Relaxed structures from a DFT study of Cl substituting for Al at the coincidence interface of Al-terminated θ-CuAl2(001) with O-terminated α-quartz SiO2(0001)

They can include metastable forms and reference structures, such as a clean host or a free molecule. Learned potentials proposed many of the starting structures, and made any amorphous part.

A periodic cell (Al59ClCu30O60Si25), relaxed in r2SCAN with the first 33 atoms held:
175
Lattice="6.0007 6.0007 0 -12.0015 6.0007 0 0.1169 0.6609 22.6178" pbc="T T T"
Al 0.619 3.66 0.053
Al -5.55 5.508 0.087
Al 3.239 3.536 0.199
Al -7.924 4.222 0.271
Cu -5.971 8.107 0.367
Cu 0.267 1.267 0.821
Al 4.254 6.035 0.824
Al -0.19 6.169 0.822
Cu -5.81 2.96 0.87
Al -7.875 6.956 1.012
Cu -3.74 4.125 1.244
Al -4.161 9.247 1.242
Si 0.973 8.276 19.82
Si -8.948 5.575 20.029
Si -3.844 6.82 20.084
Si -0.735 3.488 20.204
Si -7.188 10.127 20.227
O -0.461 8.734 20.315
O -10.153 6.341 20.795
O -2.442 6.659 20.939
O -5.091 6.608 21.023
O 2.003 7.923 21.016
O -8.457 9.69 21.11
O -2.273 10.514 21.092
O 0.512 3.317 21.195
O -2.027 3.926 21.155
Al -1.923 8.589 21.187
O -5.868 10.186 21.176
Cu -9.641 8.009 22.038
Al -5.25 11.638 22.083
Al -3.192 2.905 22.272
Al -2.028 5.475 22.258
Cu 2.129 6.307 22.436
Cu -2.009 7.806 1.087
Cu -9.866 5.675 1.398
Cu -1.135 3.638 1.748
Cu -4.22 6.764 1.774
Cu 1.934 7.04 1.805
Cu -7.165 9.7 1.969
Al -2.23 5.686 2.863
Al 0.879 4.799 2.975
Al -5.167 4.764 3.11
Al -6.157 7.7 3.13
Al -0.202 7.708 3.122
Al -0.208 1.703 3.155
Al -3.152 2.835 3.246
Al 2.742 2.863 3.247
Al -8.087 5.737 3.29
Al -2.995 8.587 3.337
Al 3.873 5.688 3.367
Al -5.055 10.537 3.383
Cu -7.074 3.733 4.226
Cu -1.092 3.782 4.233
Cu -10.174 6.716 4.191
Cu -4.153 6.711 4.346
Cu 1.865 6.753 4.278
Cu -7.142 9.685 4.447
Al -3.14 4.737 5.449
Al -0.14 5.78 5.419
Al -2.029 1.713 5.491
Al -5.047 2.794 5.455
Al -6.164 5.783 5.484
Al -8.158 7.67 5.529
Al -3.171 10.616 5.504
Al 0.88 2.672 5.596
Al 2.735 4.621 5.598
Al -2.071 7.607 5.581
Al -5.131 8.727 5.621
Al -6.193 11.775 5.554
Cu -1.13 3.815 6.622
Cu -1.1 9.685 6.585
Cu -10.122 6.624 6.708
Cu 1.945 6.735 6.724
Cu -4.15 6.734 6.795
Cu -7.215 9.714 6.898
Al -3.189 2.874 7.728
Al -7.912 5.788 7.672
Al -0.146 7.587 7.748
Al -5.085 4.715 7.859
Al 0.827 4.788 7.918
Al -2.162 5.733 7.922
Al -3.134 8.702 7.946
Al -5.105 10.539 7.874
Al -9.301 8.656 8.036
Al 3.751 5.651 8.055
Al -6.08 7.78 8.098
Cu -1.006 9.567 8.89
Cl -0.572 1.292 8.988
Cu -1.195 3.715 9.024
Cu -9.965 6.316 9.102
Cu 1.944 6.973 9.209
Cu -4.102 6.724 9.423
Cu -7.238 9.714 9.447
Al -8.581 4.695 10.141
Al -7.991 7.311 10.095
Al -5.993 5.341 10.314
Al -2.17 7.923 10.441
Al 0.421 8.433 10.403
Al -2.59 2.441 10.589
Al 0.681 4.091 10.578
Al -5.556 11.041 10.609
Al 3.35 5.564 10.72
Al -1.88 5.237 10.799
Al -5.602 8.111 10.914
Al -10.467 7.748 11.023
O -5.441 3.937 11.585
O -2.514 9.545 11.586
O -2.876 3.931 11.758
O 1.998 5.109 11.815
O 3.972 7.055 11.806
O -8.845 7.612 11.818
O -4.999 9.698 11.767
O -0.422 4.99 11.896
O -11.508 6.456 11.863
O -6.327 7.65 12.484
Si -4.229 4.163 12.655
Si -3.674 9.559 12.723
Si -0.761 0.848 12.844
Si 0.796 5.416 12.884
Si -7.798 7.868 13.045
O -4.318 5.664 13.21
O 0.553 6.899 13.469
O -3.532 8.166 13.501
O -0.454 2.219 13.605
O -8.102 9.362 13.599
O -3.638 10.816 13.71
O -4.224 3.126 13.883
O 5.07 5.65 13.895
O 0.968 4.378 14.11
Si -3.857 6.79 14.272
O -8.096 6.863 14.269
Si 1.069 7.895 14.656
Si -7.407 10.317 14.688
Si 0.063 3.215 14.777
Si -8.821 5.579 14.884
O -2.505 6.239 14.969
O -1.228 3.917 15.418
O -7.721 4.55 15.437
O -4.997 7.088 15.365
O -6.196 9.489 15.384
O 2.138 7.054 15.507
O -0.111 8.48 15.593
O 0.929 2.393 15.841
O 3.554 4.788 15.812
O -9.862 6.048 16.019
Si -1.995 5.173 16.079
Si -5.684 8.23 16.281
Si 2.703 5.944 16.546
Si -0.887 9.623 16.452
O -3.267 4.504 16.8
Si -10.495 7.281 16.865
O -1.002 5.988 17.053
O -6.88 7.475 17.06
O -5.844 4.555 17.256
O 1.487 5.16 17.277
O -4.578 8.817 17.3
O 3.664 6.778 17.525
O -1.952 8.945 17.476
O -11.707 6.693 17.747
O -9.354 7.972 17.786
Si -4.384 4.638 17.951
Si 0.202 5.713 18.107
Si -3.354 9.231 18.235
Si -7.831 7.799 18.338
Si 4.899 6.807 18.562
O -4.061 6.055 18.68
O -3.469 10.756 18.723
O 0.74 7.047 18.794
O -4.255 3.45 19.004
O -7.145 9.116 18.959
O -0.398 4.672 19.162
O -1.137 2.19 19.367
O -7.851 6.628 19.457
O 4.695 5.617 19.606
O -3.408 8.386 19.662

A slab (Al59ClCu30O60Si25, net moment 1.7 μB), relaxed in r2SCAN with the first 33 atoms held:
175
Lattice="6.0007 6.0007 0 -12.0015 6.0007 0 0 0 34.44" pbc="T T F"
Si 0.973 8.276 14.96
Si -8.948 5.575 15.169
Si -3.844 6.82 15.224
Si -0.735 3.488 15.343
Si -7.188 10.127 15.366
O -0.461 8.734 15.455
O -10.153 6.341 15.935
O -2.442 6.659 16.078
O 3.544 3.689 16.25
O -8.274 4.513 16.232
O -5.091 6.608 16.162
O 2.003 7.923 16.155
O 0.512 3.317 16.334
O -2.027 3.926 16.295
Al -1.923 8.589 16.326
O -5.868 10.186 16.315
Al -11.251 5.637 17.222
Cu -9.641 8.009 17.177
Al -3.192 2.905 17.411
Al -2.028 5.475 17.397
Cu 2.129 6.307 17.576
Al 0.736 4.32 17.81
Al -5.433 6.169 17.845
Al 3.356 4.197 17.956
Al -7.807 4.883 18.028
Cu -5.854 8.768 18.124
Cu 0.384 1.928 18.578
Cu -5.693 3.621 18.627
Al 4.371 6.695 18.581
Al -0.073 6.829 18.58
Al -7.758 7.617 18.769
Cu -3.624 4.786 19.001
Al -4.044 9.908 18.999
O -8.612 7.803 6.536
O -3.504 9.714 6.499
O -0.251 0.691 6.578
O -3.263 3.977 6.57
O 1.534 5.704 6.672
O -10.898 6.522 7.417
O -6.269 7.829 7.606
O -2.167 4.126 7.747
O 2.663 5.832 7.816
Si -4.077 9.252 7.903
Si -7.911 7.768 7.985
Si -3.748 4.031 8.113
O -5.755 9.102 8.076
Si -0.339 0.581 8.188
Si 1.136 5.422 8.214
O -3.463 7.803 8.328
O -4.453 5.328 8.74
O -4.343 2.746 8.839
O 0.852 3.964 8.789
O -8.241 6.42 8.812
O 5.198 5.304 8.988
O -8.242 8.999 8.993
O -0.69 1.846 9.104
O 0.287 6.515 9.056
O -3.822 10.293 9.145
Si -3.896 6.703 9.4
Si -0.031 3.113 9.838
Si -7.515 10.151 9.837
Si -8.954 5.436 9.856
Si 0.896 7.78 9.874
O -2.594 6.332 10.29
O -1.212 4.04 10.406
O -5.057 7.263 10.378
O -7.795 4.747 10.748
O 3.325 4.896 10.692
O -0.26 8.588 10.65
O -9.933 6.251 10.876
O 1.95 7.183 10.94
O -6.459 9.518 10.895
O 0.882 2.592 11.071
Si -1.938 5.21 11.224
Si -5.687 8.236 11.476
Si -6.908 3.724 11.587
Si 2.693 5.964 11.696
Si -10.466 7.372 11.903
O -3.106 4.444 12.046
O -0.884 5.974 12.181
O -5.74 4.554 12.347
O -6.723 7.332 12.34
O -4.511 8.784 12.452
O 1.606 5.117 12.572
O 3.804 6.693 12.607
O -1.877 9.013 12.702
O -9.252 7.946 12.83
O 0.414 0.739 12.903
Si -4.313 4.619 13.085
Si 0.267 5.69 13.272
Si -3.317 9.238 13.383
Si -7.78 7.762 13.475
Si -1.006 0.797 13.672
O -4.026 6.045 13.836
O -9.486 4.76 13.882
O 0.762 7.034 13.977
O -7.145 9.104 14.12
O -4.252 3.468 14.193
O -0.401 4.702 14.353
O -1.113 2.177 14.514
O -7.861 6.651 14.664
O 4.765 5.63 14.765
O -3.392 8.397 14.838
Cu -1.885 8.472 18.87
Cu -9.755 6.347 19.188
Cu -1.037 4.27 19.51
Cu -4.091 7.404 19.537
Cu 2.035 7.697 19.588
Cu -7.021 10.356 19.695
Al -2.125 6.315 20.625
Al 0.947 5.439 20.754
Al -0.195 2.289 20.895
Al 2.867 3.508 20.911
Al -5.135 5.42 20.859
Al -6.022 8.335 20.857
Al -0.113 8.402 20.88
Al -3.117 3.512 21.032
Al 3.899 6.308 21.074
Al -7.964 6.356 21.067
Al -2.879 9.212 21.114
Al -4.894 11.151 21.152
Cu -10.082 7.374 21.883
Cu -1.029 4.401 21.998
Cu 1.906 7.41 22.04
Cu -6.999 4.368 22.115
Cu -4.049 7.322 22.107
Cu -7.018 10.324 22.124
Al 1.011 3.396 23.174
Al -3.053 5.342 23.25
Al -0.1 6.419 23.22
Al -8.023 8.303 23.21
Al -0.089 0.402 23.267
Al -2 2.315 23.257
Al -4.993 3.442 23.313
Al -9.087 5.269 23.344
Al 2.889 5.286 23.326
Al -6.072 6.411 23.326
Al -5.002 9.35 23.346
Al -1.991 8.316 23.424
Cu -1.028 4.355 24.405
Cu -10.05 7.348 24.388
Cu 1.965 7.354 24.447
Cu -4.04 7.344 24.537
Cu -7.032 10.334 24.516
Cu -7.037 4.363 24.557
Al -0.068 2.308 25.553
Al -3.063 3.388 25.634
Al 2.89 3.41 25.586
Al 0.992 5.315 25.591
Al -1.948 6.365 25.632
Al 4.019 6.414 25.626
Al -7.924 6.521 25.551
Al -4.977 5.28 25.688
Al -0.049 8.294 25.671
Al -4.984 11.32 25.701
Al -3.114 9.426 25.785
Al -5.94 8.455 25.884
Cu -10.016 7.394 26.823
Cu -1.03 4.327 26.867
Cu 2.024 7.345 26.924
Cu -7.063 10.447 26.947
Cu -7.068 4.338 27.021
Cu -3.981 7.301 26.974
Al -1.824 2.207 27.835
Al 0.952 3.34 27.908
Al -4.928 3.405 27.923
Al -3.086 5.228 27.904
Al 2.809 5.202 27.857
Al -6.158 6.485 27.881
Al -1.807 8.101 27.868
Al -7.997 8.37 27.879
Al 0.069 0.373 28.025
Al -8.906 5.591 27.977
Al 0.049 6.269 27.964
Cl -10.262 5.201 29.707

A slab (Al59ClCu30O60Si25, net moment 1.7 μB), relaxed in r2SCAN with the first 33 atoms held:
175
Lattice="6.0007 6.0007 0 -12.0015 6.0007 0 0 0 34.44" pbc="T T F"
Si 0.973 8.276 14.96
Si -8.948 5.575 15.169
Si -3.844 6.82 15.224
Si -0.735 3.488 15.343
Si -7.188 10.127 15.366
O -0.461 8.734 15.455
O -10.153 6.341 15.935
O -2.442 6.659 16.078
O 3.544 3.689 16.25
O -8.274 4.513 16.232
O -5.091 6.608 16.162
O 2.003 7.923 16.155
O 0.512 3.317 16.334
O -2.027 3.926 16.295
Al -1.923 8.589 16.326
O -5.868 10.186 16.315
Al -11.251 5.637 17.222
Cu -9.641 8.009 17.177
Al -3.192 2.905 17.411
Al -2.028 5.475 17.397
Cu 2.129 6.307 17.576
Al 0.736 4.32 17.81
Al -5.433 6.169 17.845
Al 3.356 4.197 17.956
Al -7.807 4.883 18.028
Cu -5.854 8.768 18.124
Cu 0.384 1.928 18.578
Cu -5.693 3.621 18.627
Al 4.371 6.695 18.581
Al -0.073 6.829 18.58
Al -7.758 7.617 18.769
Cu -3.624 4.786 19.001
Al -4.044 9.908 18.999
O -8.611 7.803 6.537
O -3.503 9.716 6.499
O -0.249 0.686 6.575
O -3.264 3.974 6.569
O 1.539 5.705 6.673
O -10.897 6.517 7.414
O -6.268 7.832 7.605
O -2.167 4.127 7.744
O 2.666 5.834 7.818
Si -4.076 9.255 7.904
Si -7.909 7.769 7.986
Si -3.747 4.032 8.112
O -5.753 9.103 8.077
Si -0.337 0.58 8.186
Si 1.138 5.425 8.214
O -3.46 7.806 8.329
O -4.452 5.332 8.737
O -4.341 2.75 8.844
O 0.854 3.968 8.791
O -8.237 6.421 8.812
O 5.197 5.306 8.988
O -8.24 8.999 8.994
O -0.685 1.848 9.099
O 0.288 6.518 9.053
O -3.821 10.296 9.144
Si -3.896 6.705 9.399
Si -0.03 3.114 9.837
Si -7.515 10.153 9.838
Si -8.953 5.438 9.856
Si 0.896 7.782 9.875
O -2.595 6.331 10.291
O -1.213 4.039 10.403
O -5.057 7.265 10.376
O 3.325 4.897 10.692
O -0.261 8.588 10.651
O -7.795 4.749 10.75
O -9.932 6.254 10.874
O 1.949 7.183 10.941
O -6.458 9.52 10.895
O 0.88 2.593 11.072
Si -1.938 5.209 11.224
Si -5.687 8.237 11.476
Si -6.908 3.725 11.588
Si 2.693 5.964 11.697
Si -10.466 7.373 11.903
O -3.105 4.443 12.047
O -0.882 5.972 12.18
O -5.738 4.554 12.347
O -6.724 7.333 12.339
O -4.511 8.784 12.452
O 1.608 5.116 12.574
O 3.805 6.694 12.606
O -1.877 9.014 12.703
O -9.252 7.947 12.83
O 0.415 0.74 12.904
Si -4.312 4.619 13.086
Si 0.268 5.689 13.272
Si -3.317 9.238 13.384
Si -7.78 7.762 13.474
Si -1.005 0.797 13.672
O -4.025 6.045 13.836
O -9.487 4.76 13.883
O 0.761 7.034 13.976
O -7.145 9.104 14.12
O -4.252 3.468 14.194
O -0.402 4.702 14.353
O -1.113 2.177 14.514
O -7.861 6.65 14.662
O 4.766 5.63 14.764
O -3.393 8.397 14.839
Cu -1.885 8.473 18.87
Cu -9.752 6.347 19.189
Cu -1.032 4.261 19.511
Cu -4.084 7.395 19.537
Cu 2.036 7.699 19.583
Cu -7.026 10.352 19.698
Al -2.114 6.312 20.624
Al 0.951 5.432 20.749
Al -6.01 8.336 20.844
Al -0.174 2.287 20.901
Al 2.873 3.489 20.93
Al -5.119 5.412 20.867
Al -0.108 8.394 20.881
Al -3.104 3.509 21.03
Al 3.912 6.292 21.074
Al -7.954 6.38 21.076
Al -2.88 9.228 21.111
Al -4.897 11.164 21.145
Cu -10.077 7.368 21.913
Cu -1.011 4.388 21.995
Cu 1.929 7.395 22.034
Cu -6.991 4.373 22.115
Cu -4.037 7.324 22.091
Cu -7.01 10.311 22.127
Al 1.025 3.373 23.207
Al -3.035 5.33 23.224
Al -0.062 6.387 23.223
Al -0.075 0.4 23.29
Al -1.984 2.306 23.26
Al -4.977 3.432 23.294
Al -9.059 5.305 23.339
Al 2.89 5.261 23.326
Al -6.09 6.423 23.332
Al -8.047 8.303 23.256
Al -4.984 9.364 23.333
Al -1.937 8.291 23.387
Cu -1.006 4.346 24.402
Cu 1.973 7.346 24.438
Cu -10.035 7.342 24.463
Cu -4.027 7.34 24.487
Cu -7.044 10.314 24.512
Cu -7.015 4.367 24.559
Al -0.063 2.287 25.59
Al -3.043 3.386 25.61
Al -4.934 5.27 25.644
Al 1.06 5.257 25.579
Al -1.929 6.38 25.602
Al 4.024 6.386 25.631
Al -5 11.292 25.635
Al -8.003 6.417 25.727
Al -6.088 8.3 25.718
Al -0.041 8.294 25.675
Al -3.081 9.393 25.689
Al 2.991 3.273 25.793
Cu -0.997 4.317 26.855
Cu -10.069 7.282 26.942
Cu -4.002 7.329 26.904
Cu 1.999 7.341 26.903
Cu -7.021 10.363 26.935
Cu -7.033 4.358 27.032
Al -6.107 6.459 27.838
Al -0.097 0.375 27.946
Al -1.923 2.268 27.868
Al 1.03 3.382 27.891
Al -4.869 3.46 27.88
Al -9.264 5.123 27.89
Al 2.872 5.248 27.873
Al -3.022 5.277 27.874
Al -0.003 6.304 27.917
Al -1.881 8.162 27.88
Al -5.088 9.288 28.057
Cl -6.336 7.697 29.693

A slab (Al59ClCu30O60Si25, net moment 1.7 μB), relaxed in r2SCAN with the first 33 atoms held:
175
Lattice="6.0007 6.0007 0 -12.0015 6.0007 0 0 0 34.44" pbc="T T F"
Si 0.973 8.276 14.96
Si -8.948 5.575 15.169
Si -3.844 6.82 15.224
Si -0.735 3.488 15.343
Si -7.188 10.127 15.366
O -0.461 8.734 15.455
O -10.153 6.341 15.935
O -2.442 6.659 16.078
O 3.544 3.689 16.25
O -8.274 4.513 16.232
O -5.091 6.608 16.162
O 2.003 7.923 16.155
O 0.512 3.317 16.334
O -2.027 3.926 16.295
Al -1.923 8.589 16.326
O -5.868 10.186 16.315
Al -11.251 5.637 17.222
Cu -9.641 8.009 17.177
Al -3.192 2.905 17.411
Al -2.028 5.475 17.397
Cu 2.129 6.307 17.576
Al 0.736 4.32 17.81
Al -5.433 6.169 17.845
Al 3.356 4.197 17.956
Al -7.807 4.883 18.028
Cu -5.854 8.768 18.124
Cu 0.384 1.928 18.578
Cu -5.693 3.621 18.627
Al 4.371 6.695 18.581
Al -0.073 6.829 18.58
Al -7.758 7.617 18.769
Cu -3.624 4.786 19.001
Al -4.044 9.908 18.999
O -8.611 7.803 6.536
O -3.504 9.716 6.499
O -0.247 0.689 6.577
O -3.262 3.976 6.57
O 1.54 5.705 6.675
O -10.896 6.52 7.417
O -6.268 7.83 7.605
O -2.166 4.126 7.747
O 2.667 5.833 7.821
Si -4.076 9.254 7.904
Si -7.91 7.769 7.986
Si -3.748 4.032 8.112
O -5.753 9.102 8.078
Si -0.336 0.581 8.187
Si 1.139 5.423 8.216
O -3.46 7.806 8.329
O -4.452 5.331 8.737
O -4.344 2.749 8.841
O 0.855 3.966 8.792
O -8.238 6.422 8.814
O 5.2 5.305 8.988
O -8.241 9.001 8.992
O -0.687 1.847 9.102
O 0.289 6.516 9.056
O -3.821 10.296 9.144
Si -3.896 6.705 9.399
Si -0.031 3.114 9.838
Si -7.515 10.153 9.837
Si -8.953 5.438 9.857
Si 0.896 7.782 9.875
O -2.596 6.332 10.291
O -1.212 4.04 10.404
O -5.058 7.265 10.376
O -7.796 4.748 10.75
O 3.325 4.899 10.689
O -0.261 8.588 10.65
O -9.933 6.253 10.875
O 1.951 7.187 10.941
O -6.46 9.519 10.896
O 0.88 2.593 11.073
Si -1.938 5.21 11.224
Si -5.687 8.237 11.476
Si -6.908 3.725 11.588
Si 2.694 5.966 11.695
Si -10.466 7.373 11.903
O -3.105 4.444 12.047
O -0.883 5.974 12.181
O -5.739 4.554 12.347
O -6.723 7.332 12.34
O -4.511 8.785 12.451
O 1.607 5.118 12.571
O 3.807 6.694 12.605
O -1.877 9.014 12.703
O -9.252 7.947 12.83
O 0.416 0.739 12.906
Si -4.313 4.619 13.085
Si 0.268 5.689 13.271
Si -3.317 9.238 13.383
Si -7.78 7.762 13.475
Si -1.005 0.797 13.673
O -4.026 6.045 13.836
O -9.486 4.76 13.883
O 0.761 7.034 13.977
O -7.144 9.104 14.12
O -4.252 3.468 14.193
O -0.4 4.701 14.351
O -1.114 2.176 14.515
O -7.861 6.651 14.663
O 4.764 5.63 14.765
O -3.393 8.397 14.838
Cu -1.885 8.473 18.869
Cu -9.754 6.344 19.183
Cu -1.032 4.261 19.513
Cu -4.088 7.405 19.535
Cu 2.039 7.697 19.583
Cu -7.024 10.352 19.701
Al -2.117 6.316 20.624
Al 0.956 5.429 20.744
Al -0.173 2.28 20.904
Al 2.873 3.493 20.931
Al -5.13 5.421 20.86
Al -6.018 8.339 20.86
Al -0.113 8.399 20.877
Al -3.114 3.511 21.029
Al 3.913 6.299 21.078
Al -7.97 6.365 21.075
Al -2.878 9.22 21.111
Al -4.897 11.157 21.154
Cu -10.077 7.366 21.923
Cu -1.017 4.39 21.995
Cu 1.916 7.401 22.027
Cu -6.997 4.374 22.105
Cu -4.046 7.325 22.101
Cu -7.016 10.315 22.136
Al -1.984 2.303 23.244
Al 1.018 3.382 23.202
Al -3.045 5.346 23.238
Al -0.096 6.416 23.199
Al -8.028 8.296 23.248
Al -0.076 0.386 23.297
Al -4.987 3.442 23.287
Al 2.895 5.274 23.327
Al -6.075 6.42 23.321
Al -9.087 5.277 23.355
Al -1.987 8.316 23.409
Al -4.999 9.351 23.351
Cu -1.023 4.356 24.396
Cu 1.967 7.351 24.422
Cu -7.027 4.366 24.537
Cu -10.051 7.34 24.452
Cu -4.036 7.346 24.529
Cu -7.034 10.327 24.533
Al -0.076 2.318 25.588
Al -3.063 3.394 25.584
Al 2.888 3.389 25.629
Al 0.999 5.315 25.583
Al -1.944 6.382 25.618
Al 4.008 6.424 25.628
Al -7.95 6.473 25.614
Al -0.051 8.298 25.637
Al -4.961 5.283 25.662
Al -4.975 11.3 25.743
Al -3.094 9.428 25.781
Al -5.945 8.442 25.883
Cu -1.028 4.359 26.847
Cu 1.994 7.348 26.877
Cu -10.034 7.351 26.933
Cu -7.034 4.356 26.981
Cu -3.959 7.313 26.966
Cu -7.073 10.433 26.963
Al -0.186 0.549 27.867
Al -2.017 2.387 27.898
Al -4.933 3.391 27.899
Al 0.965 3.399 27.901
Al -3.091 5.228 27.879
Al 2.821 5.245 27.868
Al 0.044 6.292 27.95
Al -6.096 6.478 27.881
Al -1.792 8.142 27.863
Al -7.965 8.345 27.899
Al -8.785 5.625 28.137
Cl -9.556 4.887 29.989

A slab (Al59ClCu30O60Si25, net moment 1.7 μB), relaxed in r2SCAN with the first 33 atoms held:
175
Lattice="6.0007 6.0007 0 -12.0015 6.0007 0 0 0 34.44" pbc="T T F"
Si 0.973 8.276 14.96
Si -8.948 5.575 15.169
Si -3.844 6.82 15.224
Si -0.735 3.488 15.343
Si -7.188 10.127 15.366
O -0.461 8.734 15.455
O -10.153 6.341 15.935
O -2.442 6.659 16.078
O 3.544 3.689 16.25
O -8.274 4.513 16.232
O -5.091 6.608 16.162
O 2.003 7.923 16.155
O 0.512 3.317 16.334
O -2.027 3.926 16.295
Al -1.923 8.589 16.326
O -5.868 10.186 16.315
Al -11.251 5.637 17.222
Cu -9.641 8.009 17.177
Al -3.192 2.905 17.411
Al -2.028 5.475 17.397
Cu 2.129 6.307 17.576
Al 0.736 4.32 17.81
Al -5.433 6.169 17.845
Al 3.356 4.197 17.956
Al -7.807 4.883 18.028
Cu -5.854 8.768 18.124
Cu 0.384 1.928 18.578
Cu -5.693 3.621 18.627
Al 4.371 6.695 18.581
Al -0.073 6.829 18.58
Al -7.758 7.617 18.769
Cu -3.624 4.786 19.001
Al -4.044 9.908 18.999
O -8.608 7.799 6.535
O -3.502 9.716 6.5
O -0.246 0.685 6.576
O -3.262 3.974 6.57
O 1.539 5.703 6.672
O -10.894 6.517 7.417
O -6.266 7.831 7.607
O -2.164 4.128 7.745
O 2.666 5.834 7.816
Si -4.076 9.255 7.904
Si -7.908 7.768 7.985
Si -3.745 4.032 8.113
O -5.752 9.103 8.077
Si -0.335 0.58 8.186
Si 1.139 5.425 8.214
O -3.46 7.807 8.329
O -4.451 5.332 8.736
O -4.337 2.75 8.846
O 0.856 3.968 8.793
O -8.238 6.422 8.813
O 5.197 5.306 8.988
O -8.241 9 8.991
O -0.684 1.849 9.099
O 0.289 6.519 9.052
O -3.821 10.296 9.145
Si -3.895 6.705 9.399
Si -0.029 3.115 9.837
Si -7.515 10.152 9.837
Si -8.952 5.439 9.857
Si 0.897 7.782 9.876
O -2.596 6.331 10.291
O -1.213 4.04 10.403
O -5.057 7.264 10.376
O -0.261 8.588 10.65
O -7.794 4.749 10.75
O 3.325 4.897 10.691
O -9.932 6.253 10.876
O 1.948 7.182 10.942
O -6.459 9.518 10.895
O 0.88 2.593 11.073
Si -1.938 5.21 11.224
Si -5.687 8.237 11.475
Si -6.907 3.725 11.588
Si 2.694 5.964 11.697
Si -10.466 7.373 11.904
O -3.103 4.443 12.048
O -0.881 5.972 12.179
O -5.738 4.554 12.346
O -6.723 7.332 12.339
O -4.511 8.784 12.451
O 1.608 5.116 12.575
O 3.807 6.692 12.605
O -1.877 9.014 12.703
O -9.252 7.948 12.83
O 0.416 0.74 12.906
Si -4.312 4.619 13.086
Si 0.268 5.689 13.272
Si -3.317 9.239 13.383
Si -7.779 7.762 13.475
Si -1.005 0.797 13.673
O -4.025 6.045 13.836
O -9.486 4.76 13.882
O 0.761 7.034 13.977
O -7.144 9.104 14.12
O -4.252 3.468 14.194
O -0.402 4.702 14.352
O -1.114 2.177 14.515
O -7.861 6.651 14.663
O 4.765 5.63 14.765
O -3.392 8.397 14.838
Cu -1.883 8.475 18.865
Cu -9.754 6.351 19.194
Cu -1.037 4.263 19.513
Cu -4.08 7.396 19.532
Cu 2.04 7.692 19.587
Cu -7.026 10.352 19.692
Al -2.117 6.309 20.635
Al 0.946 5.432 20.758
Al -6.008 8.335 20.836
Al -0.195 2.276 20.898
Al 2.868 3.498 20.917
Al -5.123 5.414 20.86
Al -0.105 8.382 20.884
Al -3.112 3.507 21.036
Al 3.902 6.29 21.069
Al -7.948 6.365 21.064
Al -2.886 9.216 21.112
Al -4.903 11.158 21.144
Cu -10.077 7.366 21.895
Cu -1.02 4.382 22.012
Cu 1.923 7.395 22.042
Cu -6.989 4.362 22.096
Cu -4.041 7.314 22.092
Cu -7.017 10.305 22.112
Al 1.013 3.377 23.192
Al -0.088 6.401 23.226
Al -8.022 8.28 23.24
Al -0.091 0.394 23.274
Al -1.998 2.313 23.263
Al -4.993 3.421 23.31
Al -9.072 5.273 23.313
Al -3.041 5.335 23.259
Al 2.887 5.269 23.316
Al -6.065 6.39 23.328
Al -4.973 9.356 23.32
Al -1.962 8.277 23.395
Cu -1.019 4.353 24.429
Cu -10.052 7.332 24.419
Cu -7.031 4.343 24.533
Cu -4.028 7.338 24.516
Cu 1.957 7.348 24.451
Cu -7.032 10.322 24.49
Al -0.078 2.283 25.585
Al -3.064 3.39 25.609
Al 2.912 3.356 25.631
Al 1.018 5.29 25.584
Al -7.997 6.399 25.637
Al 4.022 6.388 25.619
Al -4.95 11.253 25.627
Al -4.966 5.276 25.656
Al -1.96 6.398 25.699
Al -6.084 8.281 25.669
Al -0.084 8.275 25.715
Al -2.991 9.3 25.817
Cu -1.006 4.343 26.884
Cu -10.041 7.311 26.912
Cu 1.966 7.316 26.905
Cu -7.02 10.331 26.937
Cu -6.983 4.356 26.963
Cu -4.047 7.29 26.953
Al 2.897 5.228 27.85
Al -0.137 0.434 27.855
Al -1.983 2.305 27.882
Al -4.893 3.422 27.883
Al 1.043 3.375 27.857
Al -9.089 5.246 27.906
Al -3.089 5.214 27.881
Al -6.121 6.427 27.927
Al -7.984 8.267 27.912
Al -4.932 9.402 27.912
Al 0.164 6.134 28.051
Cl -0.556 6.84 29.941
